Relaxed point defects in MgSb4Te7 (P-3m1)

Each is one defect in a periodic cell, named by the atoms that it adds and removes. Nearby atoms may have rearranged, and its site needn't be the most stable one. Unless it was free, the lattice is the bulk crystal's, which may come from another functional.

One Te vacancy (Mg7Sb28Te48, charge +2), relaxed in r2SCAN+rVV10:
83
Lattice="8.5663 7.4186 0 10.7079 -3.7093 0 -4.2831 0 -24.0423" pbc="T T T"
Mg 6.425 -3.709 -24.026
Mg -0.004 0.005 -24.028
Mg 4.289 0.004 -24.03
Mg 8.567 -0.003 -24.029
Mg 2.146 3.708 -24.027
Mg 6.432 3.711 -24.031
Mg 10.709 3.708 -24.027
Te 4.281 -2.462 -22.372
Te -2.139 1.247 -22.377
Te 2.15 1.249 -22.373
Te 6.435 1.244 -22.368
Te 10.711 1.234 -22.363
Te 4.296 4.955 -22.373
Te 8.577 4.959 -22.373
Sb 6.434 -1.236 -20.356
Sb 4.288 2.468 -20.353
Sb 8.573 2.478 -20.353
Sb 12.864 2.471 -20.361
Sb 2.148 -1.242 -20.341
Sb 0.007 2.469 -20.35
Sb 6.434 6.181 -20.344
Te 0.007 -0.023 -18.652
Te 4.292 -0.008 -18.669
Te 8.564 -0.005 -18.681
Te 2.139 3.694 -18.68
Te 6.428 3.708 -18.669
Te 10.721 3.691 -18.677
Te 14.987 3.691 -18.669
Te 8.566 -2.407 -15.776
Te 10.707 1.233 -15.76
Te 6.405 1.264 -15.763
Te 8.568 4.968 -15.804
Te 4.303 -2.439 -15.743
Te 2.16 1.261 -15.737
Te 4.256 4.945 -15.742
Sb 8.529 2.43 -14.17
Sb 6.383 6.239 -14.171
Sb 2.194 -1.229 -14.136
Sb 6.43 -1.238 -14.011
Sb 10.686 -1.176 -14.023
Sb 4.229 2.434 -13.979
Sb 12.899 2.445 -14.004
Te 4.257 0 -12.088
Te 8.596 0.031 -12.081
Te 14.994 3.673 -12.11
Te 12.84 -0.001 -12.041
Te 6.441 3.686 -11.957
Te -0.082 0.012 -11.942
Te 10.758 3.76 -11.916
Sb 6.431 1.403 -10.185
Sb 8.718 -2.532 -10.139
Sb 12.721 4.828 -10.108
Sb 2.221 1.24 -10.037
Sb 10.68 1.181 -10.004
Sb 4.255 4.99 -10.024
Sb 8.567 4.948 -9.926
Te 10.723 -1.307 -8.358
Te 4.307 2.498 -8.371
Te 8.536 2.434 -8.337
Te 12.795 2.455 -8.331
Te 6.418 6.208 -8.334
Te 10.738 6.15 -8.332
Te 4.316 0.006 -5.35
Te 14.99 3.762 -5.36
Te 0.006 0.017 -5.328
Te 8.543 -0.003 -5.347
Te 12.848 0.011 -5.345
Te 6.427 3.723 -5.332
Te 10.704 3.727 -5.325
Sb 8.558 -2.466 -3.653
Sb 2.15 1.231 -3.662
Sb 10.697 1.236 -3.665
Sb 14.987 1.254 -3.673
Sb 8.559 4.952 -3.652
Sb 12.852 4.956 -3.652
Sb 6.424 1.235 -3.649
Te 6.425 -1.24 -1.616
Te 10.709 -1.249 -1.621
Te 4.278 2.476 -1.619
Te 8.572 2.468 -1.617
Te 12.846 2.463 -1.619
Te 17.125 2.457 -1.613
Te 10.704 6.178 -1.619

One Te vacancy (Mg7Sb28Te48, charge -2), loosely relaxed in r2SCAN+rVV10:
83
Lattice="8.5663 7.4186 0 10.7079 -3.7093 0 -4.2831 0 -24.0423" pbc="T T T"
Mg -0.006 -0.002 -24.032
Mg 4.281 0.001 -24.031
Mg 8.57 0.001 -24.029
Mg 2.141 3.703 -24.031
Mg 6.421 3.706 -24.029
Mg 10.706 3.707 -24.026
Mg 14.984 3.704 -24.028
Te 4.28 -2.466 -22.405
Te -2.143 1.234 -22.4
Te 2.134 1.233 -22.409
Te 6.427 1.231 -22.409
Te 10.712 1.234 -22.404
Te 4.273 4.939 -22.413
Te 8.562 4.944 -22.413
Sb 8.573 2.464 -20.352
Sb 6.427 6.172 -20.351
Sb 2.15 -1.244 -20.331
Sb 6.434 -1.245 -20.333
Sb -0.004 2.458 -20.337
Sb 4.293 2.459 -20.345
Sb 12.858 2.47 -20.336
Te -0.017 -0.043 -18.663
Te 4.28 -0.033 -18.654
Te 8.563 -0.02 -18.661
Te 2.14 3.68 -18.671
Te 6.421 3.675 -18.675
Te 10.703 3.687 -18.664
Te 14.996 3.678 -18.66
Te 2.092 1.239 -15.755
Te 8.561 -2.482 -15.719
Te 6.432 1.262 -15.697
Te 10.74 1.3 -15.725
Te 4.263 4.942 -15.688
Te 8.537 4.903 -15.663
Te 12.857 4.945 -15.72
Sb 10.697 -1.252 -14.094
Sb 2.028 -1.159 -13.959
Sb 6.422 -1.236 -14.019
Sb 4.362 2.425 -14.023
Sb 12.895 2.54 -14.001
Sb 8.739 2.523 -13.893
Sb 6.364 6.121 -13.881
Te 4.284 -0.057 -12.082
Te 8.578 -0.034 -12.06
Te 14.996 3.754 -12.061
Te -0.054 0.047 -12.036
Te 6.396 3.638 -12.041
Te 2.155 3.704 -12.027
Te 10.759 3.781 -11.968
Sb 2.219 1.251 -10.139
Sb 10.735 1.27 -10.12
Sb 4.304 4.984 -10.093
Sb 8.509 4.976 -10.075
Sb 6.495 0.969 -10.015
Sb 8.492 -2.206 -9.874
Sb 12.931 5.1 -9.807
Te 10.759 -1.243 -8.403
Te 4.346 2.399 -8.43
Te 8.527 2.418 -8.419
Te 12.837 2.51 -8.385
Te 10.677 6.154 -8.384
Te 6.408 6.258 -8.394
Te -0.006 0.022 -5.359
Te 4.301 0.003 -5.392
Te 8.538 0.004 -5.395
Te 12.853 0.018 -5.374
Te 6.423 3.735 -5.381
Te 10.704 3.728 -5.37
Te 14.992 3.769 -5.39
Sb 8.553 -2.461 -3.683
Sb 2.135 1.238 -3.695
Sb 6.421 1.242 -3.705
Sb 10.7 1.242 -3.701
Sb 14.987 1.249 -3.696
Sb 8.56 4.949 -3.689
Sb 12.849 4.957 -3.697
Te 6.417 -1.242 -1.635
Te 10.714 -1.248 -1.629
Te 4.273 2.478 -1.638
Te 8.564 2.464 -1.634
Te 12.836 2.461 -1.641
Te 17.12 2.458 -1.633
Te 10.694 6.178 -1.631

One Te vacancy (Mg7Sb28Te48, charge -1, atomic moments summing to 0.5 μB), loosely relaxed in r2SCAN+rVV10:
83
Lattice="8.5663 7.4186 0 10.7079 -3.7093 0 -4.2831 0 -24.0423" pbc="T T T"
Mg -0.007 -0.002 -24.03
Mg 4.28 -0.001 -24.03
Mg 8.568 0.001 -24.028
Mg 2.141 3.704 -24.03
Mg 6.422 3.706 -24.03
Mg 10.706 3.706 -24.027
Mg 14.984 3.703 -24.029
Te 4.283 -2.467 -22.401
Te -2.144 1.237 -22.397
Te 2.137 1.237 -22.404
Te 6.428 1.237 -22.401
Te 10.713 1.24 -22.397
Te 4.28 4.943 -22.403
Te 8.565 4.946 -22.408
Sb 2.149 -1.244 -20.357
Sb -0.003 2.46 -20.354
Sb 4.291 2.458 -20.353
Sb 8.571 2.46 -20.359
Sb 6.428 6.168 -20.362
Sb 6.434 -1.247 -20.348
Sb 12.856 2.468 -20.35
Te -0.008 -0.035 -18.681
Te 4.278 -0.031 -18.673
Te 8.561 -0.023 -18.675
Te 2.137 3.684 -18.682
Te 6.423 3.678 -18.682
Te 10.707 3.692 -18.68
Te 14.998 3.682 -18.675
Te 4.305 -2.457 -15.705
Te 8.587 -2.461 -15.714
Te 2.118 1.267 -15.737
Te 6.426 1.253 -15.697
Te 10.719 1.299 -15.714
Te 8.536 4.944 -15.667
Te 4.277 4.957 -15.7
Sb 10.699 -1.232 -14.054
Sb 2.069 -1.172 -13.97
Sb 6.431 -1.248 -14.026
Sb 4.318 2.454 -14.023
Sb 12.885 2.52 -14.011
Sb 8.678 2.517 -13.936
Sb 6.381 6.131 -13.905
Te 4.288 -0.025 -12.063
Te 8.584 -0.004 -12.051
Te 14.993 3.732 -12.06
Te -0.046 0.039 -12.029
Te 2.152 3.712 -12.026
Te 6.415 3.654 -12.026
Te 10.739 3.766 -11.999
Sb 10.732 1.249 -10.079
Sb 2.207 1.253 -10.127
Sb 4.306 4.968 -10.081
Sb 8.536 4.973 -10.06
Sb 8.49 -2.288 -9.959
Sb 6.492 1.034 -10.028
Sb 12.924 5.021 -9.928
Te 2.142 -1.261 -8.393
Te 10.712 -1.253 -8.403
Te 4.338 2.41 -8.424
Te 8.54 2.43 -8.406
Te 12.846 2.485 -8.379
Te 6.418 6.251 -8.395
Te 4.299 0.005 -5.375
Te 8.536 0.005 -5.378
Te 12.847 0.012 -5.362
Te 6.419 3.729 -5.363
Te 10.702 3.726 -5.357
Te 14.989 3.763 -5.379
Te -0.004 0.022 -5.349
Sb 8.552 -2.462 -3.668
Sb 2.134 1.234 -3.674
Sb 6.42 1.239 -3.68
Sb 10.698 1.239 -3.682
Sb 14.982 1.247 -3.682
Sb 8.556 4.95 -3.674
Sb 12.847 4.956 -3.678
Te 10.708 -1.25 -1.622
Te 6.415 -1.244 -1.626
Te 4.27 2.476 -1.627
Te 8.562 2.463 -1.626
Te 12.836 2.46 -1.632
Te 17.118 2.457 -1.625
Te 10.693 6.175 -1.625

One Mg vacancy (Mg6Sb28Te49, charge -2), relaxed in r2SCAN+rVV10:
83
Lattice="8.5663 7.4186 0 10.7079 -3.7093 0 -4.2831 0 -24.0423" pbc="T T T"
Te 4.271 -2.449 -22.369
Te -2.099 1.249 -22.368
Te 2.142 1.246 -22.409
Te 6.433 1.238 -22.422
Te 10.714 1.248 -22.424
Te 4.268 4.936 -22.381
Te 8.56 4.955 -22.426
Sb 2.269 -1.277 -20.459
Sb 4.259 2.596 -20.462
Sb 6.395 -1.226 -20.353
Sb -0.087 2.386 -20.445
Sb 12.861 2.427 -20.357
Sb 8.57 2.473 -20.367
Sb 6.454 6.203 -20.368
Te -0.038 0.008 -18.696
Te 4.277 -0.047 -18.693
Te 8.554 -0.007 -18.702
Te 2.186 3.706 -18.684
Te 6.434 3.698 -18.705
Te 10.713 3.684 -18.704
Te 14.988 3.693 -18.7
Te 8.564 -2.446 -15.708
Te 2.144 1.252 -15.719
Te 6.422 1.255 -15.705
Te 10.712 1.259 -15.711
Te 4.294 4.969 -15.707
Te 8.568 4.97 -15.711
Te 12.848 4.96 -15.705
Sb 2.132 -1.236 -14.002
Sb 6.419 -1.245 -13.999
Sb 10.7 -1.238 -14.005
Sb 4.271 2.469 -14
Sb 8.558 2.473 -14.002
Sb 12.842 2.473 -13.993
Sb 6.409 6.179 -14.001
Te 0 0.005 -12.022
Te 4.283 0.004 -12.018
Te 8.567 -0.002 -12.021
Te 2.141 3.709 -12.02
Te 6.423 3.711 -12.021
Te 10.707 3.704 -12.024
Te 14.99 3.704 -12.019
Sb 8.581 -2.468 -10.04
Sb 2.149 1.235 -10.047
Sb 6.432 1.236 -10.04
Sb 10.718 1.24 -10.04
Sb 4.291 4.948 -10.036
Sb 12.859 4.946 -10.039
Sb 8.573 4.953 -10.04
Te 2.143 -1.253 -8.335
Te 6.421 -1.261 -8.329
Te 10.697 -1.261 -8.333
Te 4.278 2.45 -8.331
Te 8.566 2.452 -8.334
Te 12.845 2.456 -8.324
Te 6.428 6.155 -8.335
Te 12.804 -0.001 -5.362
Te 15.029 3.699 -5.351
Te 10.712 3.752 -5.353
Te 0 0.013 -5.347
Te 4.275 0.023 -5.341
Te 8.556 0.006 -5.343
Te 6.434 3.712 -5.341
Sb 8.539 -2.496 -3.679
Sb 6.418 1.233 -3.681
Sb 2.125 1.281 -3.684
Sb 8.596 4.934 -3.692
Sb 10.73 1.11 -3.585
Sb 15.074 1.322 -3.6
Sb 12.72 4.984 -3.588
Te 10.722 -1.228 -1.663
Te 17.091 2.457 -1.677
Te 10.719 6.154 -1.676
Te 6.43 -1.25 -1.619
Te 4.275 2.459 -1.623
Te 8.556 2.467 -1.623
Te 12.848 2.459 -1.638
Mg 4.26 0.003 -0.007
Mg 8.573 -0.02 -0.002
Mg 12.836 -0.021 0.002
Mg 6.438 3.731 -0.005
Mg 10.696 3.725 0.001
Mg 15.016 3.704 0.001

One Sb vacancy (Mg7Sb27Te49, charge -3), relaxed in r2SCAN+rVV10:
83
Lattice="8.5663 7.4186 0 10.7079 -3.7093 0 -4.2831 0 -24.0423" pbc="T T T"
Mg 2.134 3.715 -23.98
Mg 6.431 -3.678 -23.921
Mg -0.053 0.003 -23.923
Mg 4.312 -0.007 -23.924
Mg 8.549 -0.012 -23.929
Mg 6.448 3.668 -23.924
Mg 10.727 3.759 -23.921
Te 4.257 -2.47 -22.408
Te -2.117 1.229 -22.392
Te 2.181 1.249 -22.419
Te 10.684 1.226 -22.433
Te 6.448 1.261 -22.406
Te 4.262 4.98 -22.432
Te 8.552 4.953 -22.44
Sb 2.209 -1.192 -20.31
Sb 4.273 2.358 -20.289
Sb 8.552 2.379 -20.313
Sb -0.09 2.541 -20.291
Sb 12.961 2.554 -20.294
Sb 6.358 6.228 -20.317
Te -0.063 0.01 -18.684
Te 4.272 -0.029 -18.705
Te 8.547 -0.005 -18.704
Te 2.16 3.697 -18.691
Te 6.442 3.651 -18.673
Te 10.74 3.734 -18.685
Te 15.009 3.725 -18.695
Te 6.427 1.238 -15.751
Te 10.727 1.25 -15.767
Te 2.135 1.253 -15.762
Te 4.282 4.953 -15.763
Te 4.292 -2.454 -15.75
Te 8.559 -2.454 -15.748
Te 8.573 4.964 -15.744
Sb 10.717 -1.256 -14.056
Sb 4.276 2.477 -14.056
Sb 12.825 2.455 -14.057
Sb 2.135 -1.24 -14.047
Sb 6.413 -1.249 -14.028
Sb 8.567 2.455 -14.048
Sb 6.405 6.173 -14.046
Te -0.004 -0.007 -12.051
Te 6.423 3.692 -12.053
Te 10.711 3.704 -12.053
Te 4.279 -0.004 -12.04
Te 8.571 -0.002 -12.037
Te 2.144 3.701 -12.042
Te 14.992 3.702 -12.041
Sb 8.561 -2.479 -10.079
Sb 2.147 1.24 -10.081
Sb 6.44 1.23 -10.084
Sb 10.717 1.231 -10.072
Sb 4.292 4.936 -10.064
Sb 8.576 4.943 -10.073
Sb 12.861 4.947 -10.075
Te 6.422 -1.264 -8.356
Te 10.702 -1.264 -8.365
Te 4.277 2.444 -8.359
Te 8.566 2.447 -8.365
Te 12.853 2.45 -8.356
Te 6.428 6.157 -8.359
Te 10.699 6.152 -8.364
Te 0 0.014 -5.353
Te 4.27 0.019 -5.36
Te 8.57 0.009 -5.362
Te 12.845 0.011 -5.357
Te 6.426 3.725 -5.377
Te 10.717 3.714 -5.359
Te 14.998 3.73 -5.358
Sb 8.548 -2.457 -3.658
Sb 2.131 1.222 -3.657
Sb 10.719 1.245 -3.664
Sb 14.997 1.241 -3.653
Sb 6.417 1.252 -3.66
Sb 8.554 4.939 -3.655
Sb 12.847 4.95 -3.643
Te 6.408 -1.22 -1.669
Te 4.291 2.458 -1.661
Te 8.554 2.466 -1.657
Te 12.874 2.463 -1.677
Te 17.125 2.455 -1.666
Te 10.684 6.15 -1.668
Te 10.705 -1.248 -1.628

One Sb vacancy (Mg7Sb27Te49, charge -2, atomic moments summing to 0.6 μB), relaxed in r2SCAN+rVV10:
83
Lattice="8.5663 7.4186 0 10.7079 -3.7093 0 -4.2831 0 -24.0423" pbc="T T T"
Mg 2.135 3.714 -23.99
Mg 6.434 -3.675 -23.925
Mg -0.055 0.013 -23.933
Mg 4.314 -0.004 -23.926
Mg 8.548 -0.009 -23.933
Mg 6.445 3.664 -23.935
Mg 10.731 3.758 -23.933
Te 4.252 -2.472 -22.403
Te -2.106 1.235 -22.381
Te 10.682 1.231 -22.429
Te 2.19 1.253 -22.408
Te 6.455 1.271 -22.394
Te 4.261 4.989 -22.433
Te 8.553 4.958 -22.449
Sb 2.209 -1.185 -20.326
Sb 4.277 2.375 -20.291
Sb 8.552 2.399 -20.322
Sb -0.081 2.56 -20.297
Sb 12.964 2.57 -20.3
Sb 6.36 6.244 -20.332
Te -0.061 0.028 -18.695
Te 4.267 -0.02 -18.724
Te 8.56 0.023 -18.709
Te 2.167 3.714 -18.69
Te 6.45 3.671 -18.673
Te 15.019 3.748 -18.714
Te 10.75 3.751 -18.685
Te 4.293 -2.459 -15.752
Te 2.126 1.249 -15.756
Te 10.727 1.245 -15.757
Te 4.282 4.944 -15.759
Te 8.555 -2.459 -15.741
Te 6.42 1.229 -15.749
Te 8.563 4.954 -15.739
Sb 4.275 2.468 -14.054
Sb 12.826 2.451 -14.056
Sb 6.414 -1.254 -14.027
Sb 10.716 -1.262 -14.048
Sb 2.134 -1.247 -14.05
Sb 8.565 2.445 -14.045
Sb 6.401 6.167 -14.041
Te -0.003 -0.011 -12.056
Te 6.421 3.69 -12.057
Te 10.71 3.699 -12.061
Te 4.275 -0.01 -12.048
Te 8.568 -0.003 -12.039
Te 2.144 3.699 -12.048
Te 14.991 3.699 -12.043
Sb 8.563 -2.475 -10.086
Sb 2.149 1.24 -10.085
Sb 6.44 1.23 -10.087
Sb 10.723 1.234 -10.078
Sb 4.293 4.937 -10.069
Sb 8.578 4.941 -10.079
Sb 12.858 4.948 -10.081
Te 6.421 -1.266 -8.361
Te 10.705 -1.262 -8.37
Te 4.278 2.444 -8.364
Te 8.566 2.444 -8.37
Te 12.857 2.45 -8.36
Te 10.699 6.149 -8.366
Te 6.432 6.158 -8.37
Te 8.563 0.002 -5.355
Te 12.839 0.004 -5.351
Te 6.422 3.714 -5.367
Te -0.005 0.004 -5.343
Te 4.261 0.013 -5.35
Te 10.712 3.696 -5.346
Te 15 3.724 -5.343
Sb 2.131 1.219 -3.651
Sb 6.415 1.246 -3.655
Sb 10.72 1.238 -3.658
Sb 14.997 1.235 -3.651
Sb 8.549 -2.456 -3.649
Sb 8.554 4.933 -3.646
Sb 12.846 4.945 -3.632
Te 6.402 -1.229 -1.658
Te 17.118 2.447 -1.659
Te 4.287 2.453 -1.654
Te 12.867 2.456 -1.674
Te 10.681 6.139 -1.658
Te 10.703 -1.259 -1.605
Te 8.551 2.453 -1.647

One interstitial Te atom (Mg7Sb28Te50, charge -2), loosely relaxed in r2SCAN+rVV10:
85
Lattice="8.5663 7.4186 0 10.7079 -3.7093 0 -4.2831 0 -24.0423" pbc="T T T"
Te 4.28 -2.383 -22.485
Te -2.182 1.343 -22.505
Te 6.396 1.348 -22.511
Te 10.717 1.346 -22.526
Te 2.144 1.353 -22.478
Te 4.299 5.026 -22.49
Te 8.564 5.124 -22.529
Sb 2.164 -1.165 -20.45
Sb 6.414 -1.099 -20.47
Sb 12.839 2.545 -20.472
Sb 0 2.602 -20.505
Sb 8.576 2.616 -20.547
Sb 6.425 6.28 -20.475
Sb 4.252 2.551 -20.435
Te 8.559 0.246 -18.887
Te 0.032 0.096 -18.801
Te 2.079 3.754 -18.778
Te 6.443 3.779 -18.796
Te 10.726 3.751 -18.81
Te 14.947 3.81 -18.79
Te 4.283 0.076 -18.735
Te 8.646 -1.734 -16.284
Sb 6.478 6.255 -16.208
Te 3.996 4.646 -15.734
Te 8.925 4.662 -15.674
Te 2.177 1.083 -15.481
Te 6.408 1.238 -15.475
Te 12.894 4.841 -15.52
Te 10.777 1.134 -15.41
Sb 6.707 -1.643 -14.064
Sb 10.57 -1.517 -13.951
Sb 12.888 2.288 -13.773
Sb 2.242 -1.352 -13.727
Sb 4.32 2.338 -13.745
Sb 8.544 2.367 -13.746
Te 6.329 7.028 -13.598
Te 4.354 -0.088 -11.821
Te 8.579 -0.103 -11.842
Te 2.09 3.573 -11.843
Te 10.747 3.624 -11.804
Te 6.441 3.736 -11.828
Te 0.259 -0.034 -11.545
Te 14.751 3.728 -11.452
Sb 10.707 1.116 -9.9
Sb 6.449 1.326 -9.937
Sb 4.258 4.856 -9.854
Sb 8.547 -2.523 -9.796
Sb 2.22 1.112 -9.774
Sb 8.62 4.92 -9.794
Sb 12.845 4.878 -9.675
Te 8.621 2.375 -8.159
Te 6.385 6.099 -8.168
Te 10.726 -1.288 -8.148
Te 6.443 -1.241 -8.146
Te 12.828 2.338 -8.112
Te 4.476 2.429 -8.05
Te 10.557 6.198 -7.969
Te 12.847 0.047 -5.389
Te -0.062 0.09 -5.366
Te 4.26 0.077 -5.39
Te 8.555 0.069 -5.381
Te 6.432 3.788 -5.385
Te 10.679 3.779 -5.377
Te 14.966 3.786 -5.383
Sb 8.535 -2.395 -3.709
Sb 2.109 1.289 -3.724
Sb 6.406 1.302 -3.732
Sb 10.69 1.297 -3.732
Sb 14.969 1.308 -3.738
Sb 8.52 5.019 -3.712
Sb 12.811 5.02 -3.728
Te 6.39 -1.161 -1.671
Te 10.68 -1.196 -1.682
Te 4.263 2.526 -1.686
Te 8.556 2.519 -1.697
Te 12.834 2.522 -1.682
Te 17.113 2.524 -1.671
Te 10.691 6.231 -1.68
Mg 10.696 -3.647 -0.085
Mg 4.249 0.105 -0.104
Mg 8.544 0.07 -0.1
Mg 12.823 0.077 -0.097
Mg 6.425 3.778 -0.102
Mg 10.699 3.795 -0.094
Mg 14.966 3.812 -0.105

One interstitial Te atom (Mg7Sb28Te50, charge -1, atomic moments summing to 0.6 μB), relaxed in r2SCAN+rVV10:
85
Lattice="8.5663 7.4186 0 10.7079 -3.7093 0 -4.2831 0 -24.0423" pbc="T T T"
Te 4.288 -2.413 -22.476
Te -2.18 1.308 -22.497
Te 2.143 1.319 -22.474
Te 6.406 1.31 -22.492
Te 10.721 1.316 -22.506
Te 4.304 4.993 -22.485
Te 8.574 5.074 -22.509
Sb 2.173 -1.191 -20.451
Sb 6.419 -1.143 -20.454
Sb 12.84 2.513 -20.467
Sb -0.001 2.562 -20.491
Sb 8.576 2.566 -20.518
Sb 6.425 6.24 -20.472
Sb 4.26 2.52 -20.434
Te 8.562 0.169 -18.86
Te 0.032 0.058 -18.817
Te 2.086 3.728 -18.79
Te 6.436 3.747 -18.802
Te 10.728 3.728 -18.811
Te 14.968 3.765 -18.79
Te 4.286 0.047 -18.749
Sb 6.457 6.256 -16.201
Te 8.835 -1.778 -16.114
Te 3.934 4.61 -15.789
Te 8.903 4.731 -15.665
Te 2.22 1.154 -15.487
Te 6.44 1.237 -15.483
Te 12.932 4.914 -15.548
Te 10.793 1.25 -15.449
Sb 6.781 -1.602 -14.067
Sb 12.926 2.4 -13.873
Sb 10.838 -1.226 -13.844
Sb 4.351 2.346 -13.785
Sb 2.243 -1.291 -13.728
Sb 8.527 2.434 -13.722
Te 6.018 6.845 -13.529
Te 8.592 -0.072 -11.86
Te 2.156 3.663 -11.868
Te 4.343 -0.068 -11.824
Te 6.435 3.726 -11.819
Te 10.755 3.674 -11.836
Te 0.142 0.023 -11.736
Te 14.668 3.767 -11.395
Sb 2.167 1.159 -9.904
Sb 10.704 1.159 -9.899
Sb 6.447 1.327 -9.946
Sb 8.603 4.936 -9.879
Sb 8.487 -2.481 -9.819
Sb 4.265 4.926 -9.783
Sb 12.763 4.955 -9.609
Te 10.701 -1.265 -8.197
Te 8.604 2.427 -8.191
Te 6.421 6.12 -8.173
Te 6.421 -1.212 -8.116
Te 4.39 2.394 -8.117
Te 12.802 2.375 -8.083
Te 1.942 -1.148 -8.025
Te 4.265 0.044 -5.373
Te 12.849 0.024 -5.383
Te -0.058 0.084 -5.358
Te 8.558 0.051 -5.377
Te 6.421 3.76 -5.389
Te 10.687 3.767 -5.384
Te 14.975 3.766 -5.38
Sb 8.536 -2.412 -3.694
Sb 2.124 1.27 -3.71
Sb 6.416 1.286 -3.718
Sb 10.7 1.276 -3.727
Sb 14.969 1.286 -3.727
Sb 8.53 5 -3.718
Sb 12.822 4.993 -3.717
Te 6.391 -1.19 -1.667
Te 10.684 -1.21 -1.681
Te 4.264 2.504 -1.681
Te 8.562 2.5 -1.695
Te 12.841 2.491 -1.673
Te 17.115 2.501 -1.673
Te 10.689 6.204 -1.679
Mg 10.699 -3.672 -0.076
Mg 8.549 0.049 -0.083
Mg 12.83 0.049 -0.08
Mg 4.255 0.075 -0.08
Mg 6.432 3.753 -0.089
Mg 10.709 3.766 -0.076
Mg 14.978 3.782 -0.087

One interstitial Mg atom (Mg8Sb28Te49, charge +2), relaxed in r2SCAN+rVV10:
85
Lattice="8.5663 7.4186 0 10.7079 -3.7093 0 -4.2831 0 -24.0423" pbc="T T T"
Te -2.14 1.242 -22.468
Te 2.155 1.243 -22.469
Te 10.718 1.242 -22.463
Te 4.291 -2.467 -22.423
Te 6.416 1.243 -22.441
Te 8.576 4.946 -22.439
Te 4.293 4.967 -22.438
Sb 0.005 2.46 -20.604
Sb 6.413 -1.301 -20.425
Sb 2.196 -1.224 -20.419
Sb 4.364 2.402 -20.439
Sb 12.809 2.495 -20.419
Sb 8.6 2.553 -20.445
Sb 6.341 6.165 -20.432
Te -0.005 -0.009 -18.762
Te 8.58 -0.013 -18.783
Te 2.148 3.678 -18.781
Te 4.311 -0.034 -18.72
Te 6.43 3.693 -18.742
Te 10.705 3.725 -18.722
Te 14.965 3.677 -18.721
Mg -0.008 2.484 -17.154
Te 6.404 1.273 -15.654
Te 8.561 4.934 -15.652
Te 4.307 4.975 -15.652
Te 8.561 -2.45 -15.588
Te 2.142 1.245 -15.596
Te 10.721 1.269 -15.613
Te 12.846 4.965 -15.636
Sb 2.101 -1.313 -13.911
Sb 6.355 -1.179 -13.91
Sb 4.294 2.528 -13.923
Sb 8.506 2.451 -13.924
Sb 12.911 2.484 -13.917
Sb 6.456 6.13 -13.918
Sb 10.694 -1.244 -13.706
Te 4.27 0.01 -11.967
Te 6.425 3.704 -11.987
Te 10.703 3.691 -11.963
Te 15.001 3.715 -11.966
Te 0.004 -0.018 -11.942
Te 8.541 0.001 -11.937
Te 12.863 0.01 -11.94
Sb 8.572 -2.47 -9.958
Sb 2.152 1.243 -9.954
Sb 10.722 1.229 -9.96
Sb 12.859 4.949 -10.038
Sb 4.299 4.984 -9.965
Sb 6.398 1.228 -9.948
Sb 8.608 4.919 -9.936
Te 6.409 -1.261 -8.289
Te 10.709 -1.271 -8.263
Te 8.564 2.441 -8.271
Te 4.277 2.464 -8.272
Te 12.853 2.464 -8.295
Te 6.428 6.162 -8.275
Te 10.716 6.157 -8.286
Te -0.003 0.006 -5.387
Te 4.284 0.012 -5.384
Te 8.562 0.013 -5.392
Te 12.84 0.01 -5.387
Te 6.423 3.728 -5.384
Te 10.702 3.72 -5.376
Te 14.984 3.722 -5.389
Sb 8.556 -2.479 -3.731
Sb 2.137 1.226 -3.724
Sb 6.424 1.248 -3.727
Sb 10.694 1.233 -3.72
Sb 14.968 1.234 -3.725
Sb 8.556 4.947 -3.716
Sb 12.842 4.945 -3.721
Te 10.705 -1.261 -1.675
Te 6.431 -1.243 -1.679
Te 4.277 2.46 -1.687
Te 8.56 2.471 -1.684
Te 12.832 2.455 -1.68
Te 17.113 2.467 -1.676
Te 10.714 6.162 -1.682
Mg 4.289 -0.002 -0.089
Mg 8.595 0 -0.1
Mg 12.847 -0.01 -0.093
Mg 6.42 3.706 -0.091
Mg 14.958 3.729 -0.102
Mg 8.555 7.378 -0.103
Mg 10.705 3.707 -0.048
